Relaxed structures: Pm-3m LaMg(111) on R-3m HgIn(01-12)

4 cells of LaMg(111) on 6 of HgIn(01-12), with [1-21] along [01-1-1]; the film is strained by −0.8% and −1.8% in the plane and +0.6% along its normal. The learned potential PET-MAD placed the film on the substrate, for up to three pairs of terminations. DFT then relaxed up to 6 Å on each side of the interface, with the rest of the substrate held and the rest of the film rigid, and the same atoms of each slab alone.

The interface (30 Hg, 30 In, 24 La and 24 Mg atoms), relaxed in r2SCAN+rVV10:
108
Lattice="0 9.6322 0 -11.0099 0 0 0 0 40.32" pbc="T T F"
Hg -10.996 4.582 7.145
Hg -7.326 4.582 7.145
Hg -3.656 4.582 7.145
Hg -10.996 9.398 7.145
Hg -7.326 9.398 7.145
Hg -3.656 9.398 7.145
In -9.161 2.176 7.465
In -5.491 2.176 7.465
In -1.821 2.176 7.465
In -9.161 6.992 7.465
In -5.491 6.992 7.465
In -1.821 6.992 7.465
Hg -9.186 0.672 10.107
Hg -5.516 0.672 10.107
Hg -1.846 0.672 10.107
Hg -9.186 5.488 10.107
Hg -5.516 5.488 10.107
Hg -1.846 5.488 10.107
In -7.346 3.109 10.194
In -3.676 3.109 10.194
In -0.006 3.109 10.194
In -7.346 7.925 10.194
In -3.676 7.925 10.194
In -0.006 7.925 10.194
Hg -7.34 2.019 12.952
Hg -3.67 2.019 12.952
Hg 0 2.019 12.952
In -9.175 4.428 12.952
In -5.505 4.428 12.952
In -1.835 4.428 12.952
Hg -7.34 6.836 12.952
Hg -3.67 6.836 12.952
Hg 0 6.836 12.952
In -9.175 9.244 12.952
In -5.505 9.244 12.952
In -1.835 9.244 12.952
Hg -4.938 7.715 15.401
In -10.919 0.491 15.519
Hg -2.637 3.304 15.523
In -2.148 6.258 15.453
In -4.686 1.079 15.617
In -7.079 5.295 15.555
In -10.037 6.1 15.738
In -7.904 1.241 15.77
Hg -5.777 3.178 17.356
Hg -8.804 3.508 17.397
Hg -1.35 8.165 17.412
Hg -9.217 8.326 17.376
In -2.16 1.292 17.508
Hg -0.639 4.127 17.469
In -4.592 5.815 17.467
Hg -6.366 8.901 17.56
In -7.544 6.015 18.822
In -10.295 1.19 18.85
In -4.759 1.115 19.152
In -2.093 5.995 19.18
Hg -7.496 2.755 20.104
Hg -10.393 7.599 20.09
Hg -4.886 7.578 20.112
Hg -1.959 2.79 20.17
La -10.216 4.422 20.405
La -4.777 4.377 20.543
La -7.658 9.205 20.471
La -2.085 9.23 20.581
Mg -10.331 1.233 22.002
Mg -7.537 6.014 21.996
Mg -4.866 1.164 22.164
Mg -1.986 5.959 22.167
La -7.588 2.861 23.24
La -10.282 7.681 23.233
La -2.05 2.771 23.294
La -4.798 7.58 23.262
Mg -10.348 4.465 24.14
Mg -4.789 4.391 24.201
Mg -2.068 9.207 24.219
Mg -7.509 9.273 24.164
La -10.306 1.232 25.433
La -7.55 6.05 25.432
La -4.794 1.217 25.504
La -2.059 6.036 25.502
Mg -7.555 2.84 26.606
Mg -2.05 2.84 26.606
Mg -10.307 7.656 26.606
Mg -4.802 7.656 26.606
La -10.307 4.446 27.757
La -4.802 4.446 27.757
La -7.555 9.262 27.757
La -2.05 9.262 27.757
Mg -10.306 1.242 28.852
Mg -4.801 1.242 28.852
Mg -7.554 6.058 28.852
Mg -2.049 6.058 28.852
La -7.558 2.854 30
La -2.053 2.854 30
La -10.31 7.67 30
La -4.805 7.67 30
Mg -10.309 4.458 31.356
Mg -4.804 4.458 31.356
Mg -7.557 9.274 31.356
Mg -2.052 9.274 31.356
La -10.308 1.259 32.236
La -4.803 1.259 32.236
La -7.556 6.076 32.236
La -2.051 6.076 32.236
Mg -7.553 2.882 33.164
Mg -2.048 2.882 33.164
Mg -10.306 7.698 33.164
Mg -4.801 7.698 33.164

The strained slab of Pm-3m LaMg(111) alone (24 La and 24 Mg atoms), relaxed in r2SCAN+rVV10:
48
Lattice="0 9.6322 0 -11.0099 0 0 0 0 25.6" pbc="T T F"
La -10.308 4.379 6.727
La -4.803 4.379 6.727
La -7.556 9.195 6.727
La -2.051 9.195 6.727
Mg -10.309 1.182 7.789
Mg -4.804 1.182 7.789
Mg -7.556 5.998 7.789
Mg -2.051 5.998 7.789
La -7.557 2.811 8.909
La -2.052 2.811 8.909
La -10.31 7.627 8.909
La -4.805 7.627 8.909
Mg -10.311 4.424 10.06
Mg -4.806 4.424 10.06
Mg -7.558 9.241 10.06
Mg -2.053 9.241 10.06
La -10.312 1.226 11.155
La -4.807 1.226 11.155
La -7.559 6.042 11.155
La -2.054 6.042 11.155
Mg -7.56 2.832 12.334
Mg -2.055 2.832 12.334
Mg -10.313 7.648 12.334
Mg -4.808 7.648 12.334
La -10.313 4.437 13.485
La -4.808 4.437 13.485
La -7.56 9.253 13.485
La -2.055 9.253 13.485
Mg -10.312 1.234 14.58
Mg -4.807 1.234 14.58
Mg -7.56 6.05 14.58
Mg -2.055 6.05 14.58
La -7.563 2.846 15.728
La -2.058 2.846 15.728
La -10.316 7.662 15.728
La -4.811 7.662 15.728
Mg -10.315 4.449 17.084
Mg -4.81 4.449 17.084
Mg -7.562 9.265 17.084
Mg -2.057 9.265 17.084
La -10.314 1.251 17.964
La -4.809 1.251 17.964
La -7.561 6.067 17.964
La -2.057 6.067 17.964
Mg -7.559 2.874 18.892
Mg -2.054 2.874 18.892
Mg -10.311 7.69 18.892
Mg -4.806 7.69 18.892

The interface (30 Hg, 30 In, 24 La and 24 Mg atoms), relaxed in r2SCAN+rVV10:
108
Lattice="0 9.6322 0 -11.0099 0 0 0 0 40.32" pbc="T T F"
Hg -10.996 4.582 7.367
Hg -7.326 4.582 7.367
Hg -3.656 4.582 7.367
Hg -10.996 9.398 7.367
Hg -7.326 9.398 7.367
Hg -3.656 9.398 7.367
In -9.161 2.176 7.687
In -5.491 2.176 7.687
In -1.821 2.176 7.687
In -9.161 6.992 7.687
In -5.491 6.992 7.687
In -1.821 6.992 7.687
Hg -9.186 0.672 10.329
Hg -5.516 0.672 10.329
Hg -1.846 0.672 10.329
Hg -9.186 5.488 10.329
Hg -5.516 5.488 10.329
Hg -1.846 5.488 10.329
In -7.346 3.109 10.416
In -3.676 3.109 10.416
In -0.006 3.109 10.416
In -7.346 7.925 10.416
In -3.676 7.925 10.416
In -0.006 7.925 10.416
Hg -7.34 2.019 13.174
Hg -3.67 2.019 13.174
Hg 0 2.019 13.174
In -9.175 4.428 13.174
In -5.505 4.428 13.174
In -1.835 4.428 13.174
Hg -7.34 6.836 13.174
Hg -3.67 6.836 13.174
Hg 0 6.836 13.174
In -9.175 9.244 13.174
In -5.505 9.244 13.174
In -1.835 9.244 13.174
In -3.891 5.767 15.839
In -7.41 0.942 15.911
In -10.977 1.119 15.889
In -3.818 1.138 15.911
Hg -2.01 8.356 15.854
Hg -9.12 3.628 15.973
Hg -1.74 3.555 15.988
In -7.196 5.959 15.987
Hg -9.142 8.202 15.979
Hg -5.773 3.417 16.245
In -0.036 5.935 16.154
Hg -5.435 8.366 16.192
In -2.195 6.849 18.236
In -2.059 1.588 18.258
In -9.057 1.938 18.345
Hg -10.883 9.008 18.298
Hg -3.763 4.244 18.402
In -5.723 1.172 18.496
In -8.968 5.872 18.47
In -6.065 7.113 18.778
Mg -0.928 4.225 19.254
Hg -6.212 4.347 19.986
Hg -8.425 8.976 19.978
Hg -2.821 9.011 20.081
Mg -0.153 7.143 20.484
Hg -9.457 3.793 20.594
Mg -7.328 1.959 20.994
La -3.839 2.303 21.043
Mg -5.639 8.992 21.047
La -0.079 1.095 21.174
La -3.461 6.118 21.244
La -7.998 6.371 21.697
Mg -0.43 4.638 22.488
Mg -2.923 9.226 22.911
Mg -8.323 9.49 22.921
Mg -5.71 4.278 22.985
La -8.698 3.061 23.937
La -2.786 2.877 24.005
La -0.075 7.655 23.957
La -5.705 7.576 24.129
Mg -5.747 1.312 24.286
Mg -0.16 1.177 24.95
Mg -2.868 6.098 24.871
Mg -8.435 6.087 25.148
La -5.667 4.451 26.234
La -0.162 4.451 26.234
La -8.42 9.267 26.234
La -2.915 9.267 26.234
Mg -8.42 2.845 27.385
Mg -2.915 2.845 27.385
Mg -5.667 7.662 27.385
Mg -0.162 7.662 27.385
La -5.668 1.23 28.471
La -0.164 1.23 28.471
La -8.421 6.046 28.471
La -2.916 6.046 28.471
Mg -5.667 4.434 29.718
Mg -0.162 4.434 29.718
Mg -8.42 9.249 29.718
Mg -2.915 9.249 29.718
La -8.421 2.822 30.864
La -2.916 2.822 30.864
La -5.669 7.639 30.864
La -0.164 7.639 30.864
Mg -5.67 1.206 31.839
Mg -0.165 1.206 31.839
Mg -8.422 6.022 31.839
Mg -2.917 6.022 31.839
La -5.67 4.411 33
La -0.165 4.411 33
La -8.422 9.227 33
La -2.917 9.227 33

The strained slab of Pm-3m LaMg(111) alone (24 La and 24 Mg atoms), relaxed in r2SCAN+rVV10:
48
Lattice="0 9.6322 0 -11.0099 0 0 0 0 25.6" pbc="T T F"
Mg -0.184 7.711 6.647
Mg -8.451 2.899 6.657
Mg -2.936 2.902 6.652
Mg -5.684 7.715 6.656
La -5.691 1.275 7.645
La -8.441 6.091 7.648
La -0.19 1.266 7.65
La -2.933 6.088 7.656
Mg -5.69 4.479 8.527
Mg -0.181 4.473 8.526
Mg -8.442 9.296 8.528
Mg -2.943 9.294 8.532
La -8.441 2.864 9.895
La -2.937 2.867 9.894
La -5.692 7.679 9.895
La -0.186 7.68 9.892
Mg -5.688 1.257 10.98
Mg -0.185 1.257 10.982
Mg -8.443 6.073 10.982
Mg -2.938 6.075 10.986
La -5.689 4.461 12.129
La -0.184 4.461 12.129
La -8.442 9.277 12.129
La -2.937 9.277 12.129
Mg -8.442 2.855 13.28
Mg -2.937 2.855 13.28
Mg -5.689 7.671 13.28
Mg -0.184 7.671 13.28
La -5.691 1.24 14.366
La -0.186 1.24 14.366
La -8.443 6.056 14.366
La -2.938 6.056 14.366
Mg -5.689 4.443 15.613
Mg -0.185 4.443 15.613
Mg -8.442 9.259 15.613
Mg -2.937 9.259 15.613
La -8.444 2.832 16.759
La -2.939 2.832 16.759
La -5.691 7.648 16.759
La -0.186 7.648 16.759
Mg -5.692 1.216 17.734
Mg -0.187 1.216 17.734
Mg -8.444 6.032 17.734
Mg -2.939 6.032 17.734
La -5.692 4.421 18.895
La -0.187 4.421 18.895
La -8.444 9.237 18.895
La -2.939 9.237 18.895
